Relaxed structures from a DFT study of these cases:
- TiCl4 adsorbed on a full inhibitor layer of acetylacetone (enol) (bound by Hacac + NH2* → C5H7O2* + NH3; 3.4 per nm²) on amorphous Si3N4 with 4.3 NH2 and 4.3 NH per nm²
- the reaction [C5H7O2]* + TiCl4 → Cl* + [C5H7O2]TiCl3 at a full inhibitor layer of acetylacetone (enol) (bound by Hacac + NH2* → C5H7O2* + NH3; 3.4 per nm²) on amorphous Si3N4 with 4.3 NH2 and 4.3 NH per nm²
- TiCl4 adsorbed on a full inhibitor layer of acetylacetone (enol) (bound by Hacac + NH2* → C5H7O2* + NH3; 3.4 per nm²), less one molecule per cell, on amorphous Si3N4 with 4.3 NH2 and 4.3 NH per nm²
- the reaction N-H* + TiCl4 → N-TiCl3* + HCl at a full inhibitor layer of acetylacetone (enol) (bound by Hacac + NH2* → C5H7O2* + NH3; 3.4 per nm²), less one molecule per cell, on amorphous Si3N4 with 4.3 NH2 and 4.3 NH per nm²
- the reaction [C5H7O2]* + TiCl4 → Cl* + [C5H7O2]TiCl3 at a full inhibitor layer of acetylacetone (enol) (bound by Hacac + NH2* → C5H7O2* + NH3; 3.4 per nm²), less one molecule per cell, on amorphous Si3N4 with 4.3 NH2 and 4.3 NH per nm²

They can include metastable forms and reference structures, such as a clean host or a free molecule. Learned potentials proposed many of the starting structures, and made any amorphous part.

A slab (C20Cl4H48N42O8Si31Ti), relaxed in r2SCAN+rVV10 with the first 39 atoms held:
154
Lattice="10.7284 0 0 0.5929 10.8538 0 0 0 27.5" pbc="T T F"
H 2.188 4.547 6
H 5.754 2.33 6.18
H 10.494 4.261 6.169
H 3.997 7.335 6.398
H 6.981 8.052 6.417
H 3.483 2.948 6.589
H 6.258 10.457 6.727
H 5.228 4.859 6.786
Si 1.007 4.577 6.898
H 1.956 8.568 7.009
H 10.335 1.802 7.178
N 3.734 6.919 7.282
Si 5.192 1.868 7.478
N 3.711 2.662 7.536
N 8.811 6.255 7.483
H 2.967 10.382 7.474
N 5.474 0.144 7.553
H 8.732 0.884 7.605
H 11.187 8.916 7.608
N 0.959 6.191 7.706
Si 7.428 7.49 7.714
N 8.138 0.096 7.828
Si 4.791 5.75 7.882
Si 2.231 7.385 7.867
N 10.335 8.554 8.019
N 1.193 3.546 8.275
Si 10.277 6.88 8.401
N 3.258 10.443 8.433
Si 10.619 2.415 8.501
N 6.178 6.616 8.522
Si 6.697 0.455 8.707
N 6.376 2.136 8.839
Si 2.889 3.427 8.774
Si 9.291 9.658 8.783
Si 8.696 4.95 8.914
N 7.897 8.588 8.904
N 9.094 3.269 8.985
N 3.942 4.813 9.137
N 2.371 7.853 9.543
Si 2.266 0.798 9.612
N 0.545 1.133 9.55
Si 3.49 9.263 9.635
Si 7.495 3.025 9.836
N 9.794 5.968 9.784
N 7.276 4.738 9.897
N 3.066 2.275 10.008
N 4.989 8.639 10.016
Si 6.648 8.92 10.044
Si 6.429 6.201 10.216
N 7.116 10.532 10.346
N 9.661 10.513 10.315
Si 3.932 5.1 10.825
N 3.432 10.57 10.802
Si 10.544 0.253 10.89
Si 1.97 7.077 11.111
N 7.051 7.587 11.094
N 5.016 6.292 11.243
N 2.317 5.345 11.332
N 7.776 2.427 11.442
Si 10.029 5.755 11.446
Si 8.441 10.346 11.514
Si 3.667 2.455 11.621
N 4.657 3.795 11.601
Si 4.714 7.955 11.633
N 0.981 9.683 11.636
N 11.111 7.057 11.74
N 10.52 4.108 11.766
N 3.046 7.992 12.141
N 4.754 1.271 12.197
N 10.509 1.362 12.246
Si 9.433 2.767 12.267
Si 1.414 4.234 12.347
Si 4.401 10.701 12.251
Si 10.656 8.568 12.434
N 8.975 8.864 12.369
Si 6.452 1.726 12.525
H 5.093 4.064 12.472
N 8.733 6.032 12.529
Si 7.937 7.517 12.525
N 2.229 2.714 12.606
N 5.304 9.285 12.594
N 7.414 0.39 12.916
Si 2.164 9.347 12.87
Si 1.287 1.37 13.188
H 8.531 5.28 13.184
N 2.958 10.834 13.305
H 5.326 9.076 13.597
O 6.221 2.857 13.725
H 7.726 10.651 13.69
N 9.031 3.245 13.838
H 3.569 6.04 13.829
O 1.144 4.84 13.902
O 7.012 7.595 13.914
N 0.886 8.769 13.887
H 3.757 4.313 14.209
H 8.526 2.605 14.43
H 9.727 3.727 14.406
H 6.147 5.243 14.417
C 3.402 5.275 14.592
H 1.019 8.054 14.591
H 9.606 0.098 14.699
O 0.748 1.588 14.758
C 1.958 5.148 14.912
C 6.31 3.195 15.009
O 4.433 8.158 14.986
H 9.36 8.417 15.034
O 5.651 0.275 15.097
H 9.254 6.661 15.121
C 6.566 4.645 15.225
H 7.647 4.81 15.247
C 7.376 7.683 15.204
H 3.382 1.376 15.278
H 3.973 5.537 15.476
C 8.829 7.589 15.511
C 9.186 0.229 15.693
H 8.904 1.282 15.793
H 8.894 10.465 15.83
C 1.359 1.247 15.892
H 2.729 2.849 16.008
O 9.973 4.62 16.046
C 5.972 0.93 16.092
C 2.739 1.757 16.076
C 6.227 2.353 16.072
C 5.026 8.031 16.06
H 6.166 4.98 16.179
C 1.508 5.316 16.186
C 6.455 7.838 16.19
H 9.004 7.641 16.585
C 10.909 5.056 16.716
C 0.733 0.494 16.846
C 10.747 10.791 16.781
H 2.256 5.621 16.908
H 3.15 1.462 17.039
H 6.382 2.824 17.036
H 6.852 7.826 17.198
H 3.198 8.258 17.151
C 6.093 0.286 17.448
C 4.251 8.075 17.35
H 6.719 10.059 17.356
H 1.292 0.273 17.746
O 10.329 10.058 17.715
H 4.367 7.137 17.903
H 6.981 0.642 17.978
H 4.64 8.858 18.008
H 5.233 0.569 18.064
C 10.731 5.323 18.186
H 11.069 6.33 18.445
H 9.689 5.193 18.468
H 0.619 4.629 18.765
Cl 8.536 8.383 19.385
Cl 1.557 8.757 19.486
Ti 10.281 9.734 19.732
Cl 9.41 1.111 19.801
Cl 10.284 9.538 21.938

A slab (C20Cl4H48N42O8Si31Ti), relaxed in r2SCAN+rVV10 with the first 39 atoms held:
154
Lattice="10.7284 0 0 0.5929 10.8538 0 0 0 27.5" pbc="T T F"
H 2.188 4.547 6
H 5.754 2.33 6.18
H 10.494 4.261 6.169
H 3.997 7.335 6.398
H 6.981 8.052 6.417
H 3.483 2.948 6.589
H 6.258 10.457 6.727
H 5.228 4.859 6.786
Si 1.007 4.577 6.898
H 1.956 8.568 7.009
H 10.335 1.802 7.178
N 3.734 6.919 7.282
Si 5.192 1.868 7.478
N 3.711 2.662 7.536
N 8.811 6.255 7.483
H 2.967 10.382 7.474
N 5.474 0.144 7.553
H 8.732 0.884 7.605
H 11.187 8.916 7.608
N 0.959 6.191 7.706
Si 7.428 7.49 7.714
N 8.138 0.096 7.828
Si 4.791 5.75 7.882
Si 2.231 7.385 7.867
N 10.335 8.554 8.019
N 1.193 3.546 8.275
Si 10.277 6.88 8.401
N 3.258 10.443 8.433
Si 10.619 2.415 8.501
N 6.178 6.616 8.522
Si 6.697 0.455 8.707
N 6.376 2.136 8.839
Si 2.889 3.427 8.774
Si 9.291 9.658 8.783
Si 8.696 4.95 8.914
N 7.897 8.588 8.904
N 9.094 3.269 8.985
N 3.942 4.813 9.137
N 2.371 7.853 9.543
N 0.546 1.132 9.548
Si 2.267 0.798 9.612
Si 3.49 9.263 9.636
Si 7.495 3.025 9.834
N 9.795 5.969 9.784
N 7.275 4.738 9.896
N 3.065 2.276 10.01
N 4.988 8.638 10.019
Si 6.647 8.919 10.043
Si 6.428 6.2 10.216
N 7.115 10.531 10.346
N 9.66 10.516 10.312
Si 3.93 5.1 10.826
N 3.436 10.571 10.803
Si 10.545 0.251 10.886
Si 1.97 7.077 11.114
N 7.049 7.587 11.093
N 5.016 6.29 11.244
N 2.317 5.345 11.336
N 7.777 2.426 11.439
Si 10.032 5.755 11.444
Si 8.442 10.346 11.51
Si 3.668 2.454 11.623
N 4.657 3.794 11.598
Si 4.714 7.954 11.636
N 0.984 9.679 11.624
N 11.111 7.057 11.745
N 10.523 4.108 11.76
N 3.045 7.992 12.145
N 4.758 1.271 12.196
N 10.511 1.361 12.242
Si 9.437 2.768 12.259
Si 4.406 10.699 12.252
Si 1.413 4.234 12.353
Si 10.656 8.572 12.435
N 8.975 8.864 12.362
Si 6.456 1.725 12.525
H 5.111 4.063 12.46
N 8.73 6.027 12.519
Si 7.94 7.515 12.52
N 2.231 2.713 12.612
N 5.301 9.28 12.604
N 7.418 0.39 12.913
Si 2.162 9.352 12.865
Si 1.288 1.368 13.186
H 8.529 5.278 13.177
N 2.96 10.835 13.301
H 5.319 9.072 13.609
O 6.24 2.87 13.717
H 7.726 10.649 13.682
N 9.036 3.249 13.829
O 1.14 4.82 13.914
H 3.479 6.12 13.932
O 7.032 7.596 13.919
N 0.88 8.798 13.885
H 3.813 4.386 14.115
H 8.546 2.603 14.426
H 9.731 3.74 14.39
H 6.162 5.264 14.408
C 3.394 5.267 14.611
H 0.994 8.134 14.64
H 9.503 0.333 14.742
O 0.724 1.568 14.755
C 1.973 5.002 14.946
O 5.62 0.316 15.047
C 6.297 3.214 14.999
H 9.429 8.414 15.035
H 9.309 6.654 15.062
O 4.486 8.194 15.067
C 6.577 4.658 15.214
H 7.662 4.804 15.224
C 7.435 7.697 15.197
H 3.303 0.805 15.501
H 3.973 5.476 15.504
C 8.889 7.573 15.48
C 9.037 0.358 15.723
H 2.946 2.52 15.688
H 8.794 10.517 15.777
C 1.287 1.208 15.903
H 8.651 1.369 15.888
C 5.833 0.972 16.072
C 2.721 1.528 16.082
C 6.148 2.381 16.066
O 9.959 4.553 16.079
C 5.118 8.075 16.12
C 1.565 4.939 16.241
H 6.192 5.002 16.171
C 6.549 7.893 16.207
H 9.075 7.58 16.551
C 9.985 0.06 16.824
C 10.972 4.656 16.772
C 0.589 0.542 16.879
H 6.255 2.86 17.031
H 2.341 5.107 16.976
H 3.018 1.468 17.128
H 6.979 7.907 17.2
C 5.772 0.316 17.426
C 4.372 8.095 17.431
H 3.59 8.853 17.396
H 5.602 10.396 17.428
H 3.856 7.138 17.555
H 7.323 10.68 17.631
Cl 0.943 7.866 17.735
H 1.13 0.318 17.788
O 10.117 10.217 17.77
H 5.59 1.028 18.231
C 10.884 4.447 18.263
H 5.019 8.245 18.295
H 0.393 3.4 18.477
H 9.869 4.639 18.604
H 0.859 5.069 18.815
Ti 10.539 9.002 19.336
Cl 8.366 8.578 19.55
Cl 11.3 10.822 20.376
Cl 0.507 7.587 20.914

A slab (C20Cl4H48N42O8Si31Ti), relaxed in r2SCAN+rVV10 with the first 39 atoms held:
154
Lattice="10.7284 0 0 0.5929 10.8538 0 0 0 27.5" pbc="T T F"
H 2.188 4.547 6
H 5.754 2.33 6.18
H 10.494 4.261 6.169
H 3.997 7.335 6.398
H 6.981 8.052 6.417
H 3.483 2.948 6.589
H 6.258 10.457 6.727
H 5.228 4.859 6.786
Si 1.007 4.577 6.898
H 1.956 8.568 7.009
H 10.335 1.802 7.178
N 3.734 6.919 7.282
Si 5.192 1.868 7.478
N 3.711 2.662 7.536
N 8.811 6.255 7.483
H 2.967 10.382 7.474
N 5.474 0.144 7.553
H 8.732 0.884 7.605
H 11.187 8.916 7.608
N 0.959 6.191 7.706
Si 7.428 7.49 7.714
N 8.138 0.096 7.828
Si 4.791 5.75 7.882
Si 2.231 7.385 7.867
N 10.335 8.554 8.019
N 1.193 3.546 8.275
Si 10.277 6.88 8.401
N 3.258 10.443 8.433
Si 10.619 2.415 8.501
N 6.178 6.616 8.522
Si 6.697 0.455 8.707
N 6.376 2.136 8.839
Si 2.889 3.427 8.774
Si 9.291 9.658 8.783
Si 8.696 4.95 8.914
N 7.897 8.588 8.904
N 9.094 3.269 8.985
N 3.942 4.813 9.137
N 2.371 7.853 9.543
N 0.546 1.131 9.548
Si 2.267 0.798 9.613
Si 3.49 9.263 9.636
Si 7.494 3.025 9.834
N 9.795 5.969 9.784
N 7.275 4.738 9.896
N 3.064 2.277 10.01
N 4.988 8.638 10.019
Si 6.647 8.919 10.044
Si 6.428 6.201 10.216
N 7.115 10.531 10.346
N 9.66 10.514 10.311
Si 3.93 5.1 10.826
N 3.437 10.571 10.802
Si 10.545 0.251 10.885
Si 1.969 7.077 11.114
N 7.049 7.587 11.094
N 5.016 6.291 11.245
N 2.317 5.345 11.337
N 7.777 2.426 11.438
Si 10.032 5.756 11.444
Si 8.442 10.345 11.511
Si 3.668 2.453 11.624
N 4.657 3.794 11.598
Si 4.713 7.954 11.636
N 0.984 9.679 11.624
N 11.111 7.058 11.745
N 10.524 4.109 11.76
N 3.045 7.993 12.145
N 4.758 1.271 12.196
N 10.51 1.362 12.239
Si 9.435 2.768 12.257
Si 4.406 10.699 12.253
Si 1.413 4.235 12.354
Si 10.656 8.572 12.436
N 8.975 8.864 12.364
Si 6.455 1.724 12.525
H 5.113 4.062 12.458
N 8.73 6.028 12.521
Si 7.94 7.515 12.521
N 2.23 2.713 12.612
N 5.3 9.279 12.605
N 7.42 0.39 12.912
Si 2.162 9.353 12.866
Si 1.285 1.367 13.184
H 8.53 5.277 13.178
N 2.96 10.837 13.302
H 5.317 9.072 13.611
O 6.24 2.871 13.717
H 7.729 10.651 13.683
N 9.034 3.249 13.826
O 1.141 4.819 13.915
O 7.03 7.594 13.921
N 0.88 8.798 13.886
H 3.459 6.155 13.951
H 3.825 4.424 14.097
H 8.543 2.602 14.421
H 9.732 3.734 14.389
H 6.172 5.259 14.423
C 3.392 5.287 14.613
H 0.993 8.136 14.643
H 9.497 0.312 14.753
O 0.715 1.561 14.752
C 1.976 4.991 14.95
O 5.623 0.307 15.031
C 6.296 3.205 15.002
H 9.431 8.387 15.033
H 9.299 6.627 15.085
O 4.486 8.221 15.073
C 6.581 4.648 15.228
H 7.666 4.79 15.245
C 7.431 7.688 15.199
H 3.972 5.488 15.508
C 8.883 7.555 15.487
H 3.302 0.729 15.577
H 2.97 2.456 15.562
C 9.036 0.353 15.736
H 8.79 10.518 15.804
C 1.285 1.207 15.897
H 8.659 1.369 15.89
C 5.821 0.96 16.06
C 2.723 1.521 16.064
C 6.138 2.367 16.064
O 9.969 4.493 16.092
C 5.115 8.078 16.125
C 1.575 4.888 16.243
H 6.191 4.987 16.185
C 6.545 7.884 16.209
H 9.065 7.576 16.558
C 9.991 0.062 16.835
C 0.262 4.572 16.776
C 0.595 0.543 16.879
H 6.24 2.842 17.032
H 2.352 5.047 16.981
H 3.003 1.572 17.115
H 6.974 7.887 17.203
C 5.726 0.297 17.41
C 4.37 8.079 17.436
H 3.59 8.84 17.416
H 5.46 10.482 17.426
H 3.85 7.122 17.546
H 7.208 10.533 17.576
Cl 0.938 7.859 17.69
H 1.145 0.317 17.783
O 10.129 10.222 17.786
H 5.658 1.01 18.23
C 10.934 4.33 18.26
H 5.019 8.212 18.301
H 0.836 3.475 18.524
H 9.91 4.134 18.569
H 0.597 5.194 18.803
Ti 10.563 8.975 19.322
Cl 8.379 8.606 19.563
Cl 0.691 10.739 20.376
Cl 0.497 7.498 20.859

A slab (C20H48N42O8Si31), relaxed in r2SCAN+rVV10 with the first 39 atoms held:
149
Lattice="10.7284 0 0 0.5929 10.8538 0 0 0 27.5" pbc="T T F"
H 2.188 4.547 6
H 5.754 2.33 6.18
H 10.494 4.261 6.169
H 3.997 7.335 6.398
H 6.981 8.052 6.417
H 3.483 2.948 6.589
H 6.258 10.457 6.727
H 5.228 4.859 6.786
Si 1.007 4.577 6.898
H 1.956 8.568 7.009
H 10.335 1.802 7.178
N 3.734 6.919 7.282
Si 5.192 1.868 7.478
N 3.711 2.662 7.536
N 8.811 6.255 7.483
H 2.967 10.382 7.474
N 5.474 0.144 7.553
H 8.732 0.884 7.605
H 11.187 8.916 7.608
N 0.959 6.191 7.706
Si 7.428 7.49 7.714
N 8.138 0.096 7.828
Si 4.791 5.75 7.882
Si 2.231 7.385 7.867
N 10.335 8.554 8.019
N 1.193 3.546 8.275
Si 10.277 6.88 8.401
N 3.258 10.443 8.433
Si 10.619 2.415 8.501
N 6.178 6.616 8.522
Si 6.697 0.455 8.707
N 6.376 2.136 8.839
Si 2.889 3.427 8.774
Si 9.291 9.658 8.783
Si 8.696 4.95 8.914
N 7.897 8.588 8.904
N 9.094 3.269 8.985
N 3.942 4.813 9.137
N 2.371 7.853 9.543
N 0.546 1.133 9.549
Si 2.266 0.798 9.612
Si 3.489 9.265 9.636
Si 7.496 3.026 9.837
N 9.793 5.968 9.787
N 7.275 4.739 9.896
N 3.07 2.273 10.004
N 4.988 8.639 10.018
Si 6.647 8.92 10.044
Si 6.427 6.2 10.216
N 7.115 10.532 10.348
N 9.662 10.514 10.312
Si 3.93 5.099 10.824
N 3.432 10.571 10.803
Si 10.547 0.253 10.89
Si 1.965 7.078 11.111
N 7.052 7.585 11.09
N 5.015 6.292 11.245
N 2.313 5.344 11.324
N 7.776 2.434 11.446
Si 10.024 5.755 11.45
Si 8.445 10.347 11.512
Si 3.667 2.453 11.618
N 4.657 3.794 11.599
Si 4.707 7.955 11.633
N 0.984 9.677 11.626
N 11.106 7.056 11.744
N 10.511 4.108 11.777
N 3.041 7.99 12.144
N 4.758 1.271 12.196
N 10.51 1.357 12.246
Si 9.436 2.758 12.28
Si 1.414 4.228 12.337
Si 4.4 10.702 12.255
Si 10.654 8.571 12.433
N 8.971 8.864 12.367
Si 6.456 1.723 12.526
H 5.088 4.065 12.472
N 8.725 6.032 12.535
Si 7.931 7.519 12.522
N 2.228 2.711 12.594
N 5.298 9.281 12.598
N 7.43 0.395 12.916
Si 2.16 9.353 12.87
Si 1.282 1.371 13.203
H 8.536 5.295 13.21
N 2.96 10.835 13.304
H 5.319 9.083 13.602
O 6.225 2.862 13.728
H 7.755 10.659 13.695
H 3.631 6.015 13.779
N 9.051 3.194 13.874
O 1.158 4.853 13.889
O 6.994 7.595 13.912
N 0.878 8.786 13.884
H 3.746 4.288 14.197
H 9.751 3.698 14.416
H 6.236 5.224 14.437
H 8.647 2.482 14.467
C 3.429 5.272 14.555
H 0.995 8.11 14.627
O 0.771 1.616 14.763
H 9.503 0.127 14.853
C 1.979 5.217 14.868
O 5.618 0.284 15.016
C 6.361 3.171 15.01
O 4.408 8.147 15.038
H 9.313 8.552 14.971
H 9.28 6.793 15.075
H 3.424 1.719 15.176
C 7.371 7.734 15.19
C 6.624 4.617 15.255
H 7.704 4.778 15.322
H 4.005 5.531 15.438
C 8.829 7.708 15.468
C 9.295 0.188 15.923
C 1.466 1.245 15.866
C 5.866 0.922 16.042
C 2.779 1.92 16.036
C 6.258 2.309 16.06
H 2.622 3.001 16.093
O 9.997 4.771 16.062
C 1.521 5.515 16.115
C 5.025 7.997 16.092
H 9.154 1.245 16.163
H 6.185 4.945 16.196
C 6.463 7.876 16.193
H 8.984 10.481 16.155
H 9.04 7.79 16.531
C 10.913 5.351 16.646
C 0.986 0.343 16.747
C 11.034 10.486 16.725
H 2.265 5.889 16.807
H 3.281 1.587 16.942
H 6.411 2.761 17.031
H 6.882 7.9 17.192
H 3.239 8.259 17.26
C 5.715 0.257 17.392
C 4.261 7.906 17.396
O 10.885 9.479 17.414
H 5.436 10.459 17.367
H 1.634 0.074 17.573
H 7.183 10.482 17.58
H 4.238 6.859 17.72
C 10.695 5.937 18.021
H 10.906 7.011 18.01
H 5.628 0.973 18.208
H 4.753 8.46 18.198
H 9.671 5.761 18.343
H 0.658 5.483 18.737

A slab (C20H48N42O8Si31), relaxed in r2SCAN+rVV10 with the first 39 atoms held:
149
Lattice="10.7284 0 0 0.5929 10.8538 0 0 0 27.5" pbc="T T F"
H 2.188 4.547 6
H 5.754 2.33 6.18
H 10.494 4.261 6.169
H 3.997 7.335 6.398
H 6.981 8.052 6.417
H 3.483 2.948 6.589
H 6.258 10.457 6.727
H 5.228 4.859 6.786
Si 1.007 4.577 6.898
H 1.956 8.568 7.009
H 10.335 1.802 7.178
N 3.734 6.919 7.282
Si 5.192 1.868 7.478
N 3.711 2.662 7.536
N 8.811 6.255 7.483
H 2.967 10.382 7.474
N 5.474 0.144 7.553
H 8.732 0.884 7.605
H 11.187 8.916 7.608
N 0.959 6.191 7.706
Si 7.428 7.49 7.714
N 8.138 0.096 7.828
Si 4.791 5.75 7.882
Si 2.231 7.385 7.867
N 10.335 8.554 8.019
N 1.193 3.546 8.275
Si 10.277 6.88 8.401
N 3.258 10.443 8.433
Si 10.619 2.415 8.501
N 6.178 6.616 8.522
Si 6.697 0.455 8.707
N 6.376 2.136 8.839
Si 2.889 3.427 8.774
Si 9.291 9.658 8.783
Si 8.696 4.95 8.914
N 7.897 8.588 8.904
N 9.094 3.269 8.985
N 3.942 4.813 9.137
N 2.371 7.853 9.543
N 0.546 1.133 9.55
Si 2.266 0.798 9.612
Si 3.489 9.264 9.635
Si 7.496 3.025 9.837
N 9.793 5.968 9.787
N 7.275 4.738 9.896
N 3.069 2.273 10.004
N 4.988 8.638 10.017
Si 6.647 8.919 10.044
Si 6.427 6.2 10.216
N 7.116 10.531 10.348
N 9.66 10.514 10.312
Si 3.93 5.1 10.824
N 3.432 10.57 10.802
Si 10.546 0.252 10.89
Si 1.963 7.078 11.11
N 7.054 7.583 11.088
N 5.015 6.293 11.245
N 2.312 5.344 11.323
N 7.775 2.435 11.447
Si 10.023 5.754 11.45
Si 8.444 10.346 11.512
Si 3.667 2.453 11.618
N 4.656 3.796 11.599
Si 4.703 7.956 11.632
N 0.982 9.678 11.626
N 11.105 7.055 11.745
N 10.509 4.108 11.778
N 3.039 7.991 12.143
N 4.758 1.271 12.195
N 10.51 1.357 12.245
Si 9.435 2.757 12.281
Si 1.413 4.228 12.336
Si 4.399 10.702 12.254
Si 10.654 8.571 12.434
N 8.97 8.863 12.368
Si 6.456 1.723 12.526
H 5.089 4.065 12.471
N 8.723 6.031 12.536
Si 7.929 7.518 12.521
N 2.227 2.712 12.593
N 5.297 9.281 12.597
N 7.431 0.394 12.915
Si 2.159 9.354 12.87
Si 1.282 1.372 13.202
H 8.535 5.296 13.211
N 2.96 10.836 13.304
H 5.319 9.083 13.6
O 6.224 2.859 13.731
H 7.755 10.659 13.694
H 3.637 6.013 13.777
N 9.051 3.188 13.876
O 1.158 4.856 13.886
O 6.988 7.593 13.908
N 0.877 8.788 13.884
H 3.743 4.286 14.197
H 9.749 3.697 14.417
H 6.235 5.217 14.449
H 8.658 2.47 14.468
C 3.43 5.272 14.553
H 0.995 8.114 14.629
O 0.773 1.618 14.762
H 9.502 0.113 14.875
C 1.979 5.222 14.864
O 5.616 0.277 15.009
C 6.364 3.162 15.013
O 4.396 8.146 15.03
H 9.298 8.557 14.985
H 9.274 6.798 15.066
H 3.433 1.734 15.168
C 7.36 7.727 15.189
C 6.626 4.607 15.263
H 7.706 4.771 15.327
H 4.005 5.528 15.436
C 8.817 7.704 15.47
C 9.313 0.179 15.949
C 1.478 1.258 15.863
C 5.865 0.911 16.037
C 2.786 1.944 16.023
C 6.264 2.295 16.059
H 2.622 3.024 16.065
O 9.996 4.781 16.056
C 1.52 5.526 16.11
C 5.01 7.996 16.086
H 9.175 1.236 16.187
H 6.189 4.931 16.206
C 6.448 7.863 16.189
H 9.009 10.471 16.2
H 9.026 7.772 16.534
C 10.911 5.362 16.64
C 1.01 0.354 16.749
C 11.07 10.477 16.727
H 2.263 5.901 16.801
H 3.288 1.628 16.935
H 6.42 2.743 17.032
H 6.862 7.878 17.189
H 3.227 8.282 17.252
C 5.698 0.241 17.383
C 4.245 7.919 17.389
O 10.944 9.457 17.401
H 5.364 10.521 17.371
H 7.109 10.386 17.533
H 1.665 0.093 17.572
H 4.21 6.874 17.718
C 10.692 5.951 18.013
H 10.88 7.03 17.991
H 5.692 0.947 18.212
H 4.743 8.471 18.188
H 9.674 5.758 18.344
H 0.67 5.52 18.727

A slab (C20Cl4H48N42O8Si31Ti), relaxed in r2SCAN+rVV10 with the first 39 atoms held:
154
Lattice="10.7284 0 0 0.5929 10.8538 0 0 0 27.5" pbc="T T F"
H 2.188 4.547 6
H 5.754 2.33 6.18
H 10.494 4.261 6.169
H 3.997 7.335 6.398
H 6.981 8.052 6.417
H 3.483 2.948 6.589
H 6.258 10.457 6.727
H 5.228 4.859 6.786
Si 1.007 4.577 6.898
H 1.956 8.568 7.009
H 10.335 1.802 7.178
N 3.734 6.919 7.282
Si 5.192 1.868 7.478
N 3.711 2.662 7.536
N 8.811 6.255 7.483
H 2.967 10.382 7.474
N 5.474 0.144 7.553
H 8.732 0.884 7.605
H 11.187 8.916 7.608
N 0.959 6.191 7.706
Si 7.428 7.49 7.714
N 8.138 0.096 7.828
Si 4.791 5.75 7.882
Si 2.231 7.385 7.867
N 10.335 8.554 8.019
N 1.193 3.546 8.275
Si 10.277 6.88 8.401
N 3.258 10.443 8.433
Si 10.619 2.415 8.501
N 6.178 6.616 8.522
Si 6.697 0.455 8.707
N 6.376 2.136 8.839
Si 2.889 3.427 8.774
Si 9.291 9.658 8.783
Si 8.696 4.95 8.914
N 7.897 8.588 8.904
N 9.094 3.269 8.985
N 3.942 4.813 9.137
N 2.371 7.853 9.543
Si 2.262 0.797 9.613
N 0.541 1.137 9.557
Si 3.489 9.262 9.638
Si 7.493 3.029 9.836
N 9.799 5.959 9.784
N 7.275 4.741 9.894
N 3.071 2.27 10.002
N 4.987 8.638 10.027
Si 6.645 8.918 10.047
Si 6.427 6.203 10.217
N 7.112 10.532 10.347
N 9.654 10.511 10.317
Si 3.927 5.104 10.822
N 3.426 10.569 10.804
Si 10.529 0.267 10.898
Si 1.964 7.081 11.104
N 7.057 7.585 11.096
N 5.016 6.291 11.244
N 2.302 5.347 11.29
Si 10.031 5.764 11.448
N 7.765 2.446 11.451
Si 8.436 10.338 11.518
Si 3.656 2.452 11.621
N 4.635 3.8 11.61
Si 4.7 7.947 11.644
N 0.971 9.702 11.649
N 11.102 7.073 11.72
N 10.521 4.119 11.806
N 3.035 7.998 12.133
N 4.742 1.267 12.205
N 10.48 1.376 12.254
Si 9.408 2.775 12.284
Si 1.434 4.236 12.327
Si 4.383 10.701 12.255
Si 10.653 8.573 12.435
N 8.969 8.864 12.383
Si 6.44 1.721 12.519
H 5.056 4.076 12.486
N 8.736 6.031 12.533
Si 7.938 7.512 12.531
N 2.212 2.703 12.583
N 5.295 9.285 12.597
N 7.404 0.389 12.906
Si 2.155 9.346 12.875
Si 1.266 1.374 13.2
H 8.568 5.282 13.204
N 2.948 10.835 13.313
H 5.39 9.098 13.591
O 6.23 2.849 13.704
H 7.791 10.685 13.726
N 8.995 3.303 13.862
O 7.015 7.567 13.926
N 0.884 8.75 13.887
H 6.328 5.296 14.244
Cl 1.406 5.09 14.261
H 8.407 2.718 14.439
H 9.807 3.559 14.414
H 1.035 7.999 14.549
H 4.646 4.921 14.581
O 0.717 1.631 14.739
H 10.198 10.806 14.742
C 5.985 3.307 14.926
C 5.674 4.759 14.931
O 4.393 7.929 14.969
H 9.439 8.091 15.022
C 7.359 7.656 15.221
O 5.869 0.364 15.255
H 3.405 1.537 15.335
H 9.073 6.386 15.296
C 8.785 7.406 15.569
C 9.253 0.092 15.764
H 2.618 3.041 15.808
H 8.99 1.148 15.865
C 1.368 1.332 15.89
H 5.757 5.19 15.926
H 8.973 10.322 15.944
C 2.697 1.978 16.046
C 5.026 8.248 15.977
C 6.032 2.575 16.068
C 6.097 1.135 16.191
C 6.438 7.968 16.171
H 2.861 6.412 16.528
H 8.968 7.558 16.632
C 10.919 10.591 16.75
C 0.838 0.5 16.809
H 4.563 10.071 16.928
H 5.977 3.14 16.991
Cl 9.353 3.734 16.994
H 3.256 8.891 17.005
H 3.085 1.854 17.056
H 3.247 4.771 17.103
C 4.336 9.012 17.08
H 6.825 8.072 17.177
C 2.939 5.768 17.408
O 10.748 9.666 17.545
C 6.395 0.622 17.577
H 7.122 10.397 17.562
H 1.43 0.317 17.698
H 7.285 1.109 17.983
C 1.635 5.71 18.133
H 3.701 6.207 18.056
H 4.695 8.74 18.075
H 5.571 0.88 18.25
O 1.1 4.568 18.288
H 1.506 7.846 18.437
C 1.056 6.886 18.644
Ti 10.08 3.966 19.086
C 10.675 6.845 19.458
O 10.058 5.729 19.748
H 9.07 8.178 19.773
H 10.664 8.947 19.847
Cl 0.464 2.305 20.048
Cl 8.08 3.534 20.037
C 10.103 8.054 20.104
H 10.074 7.902 21.186
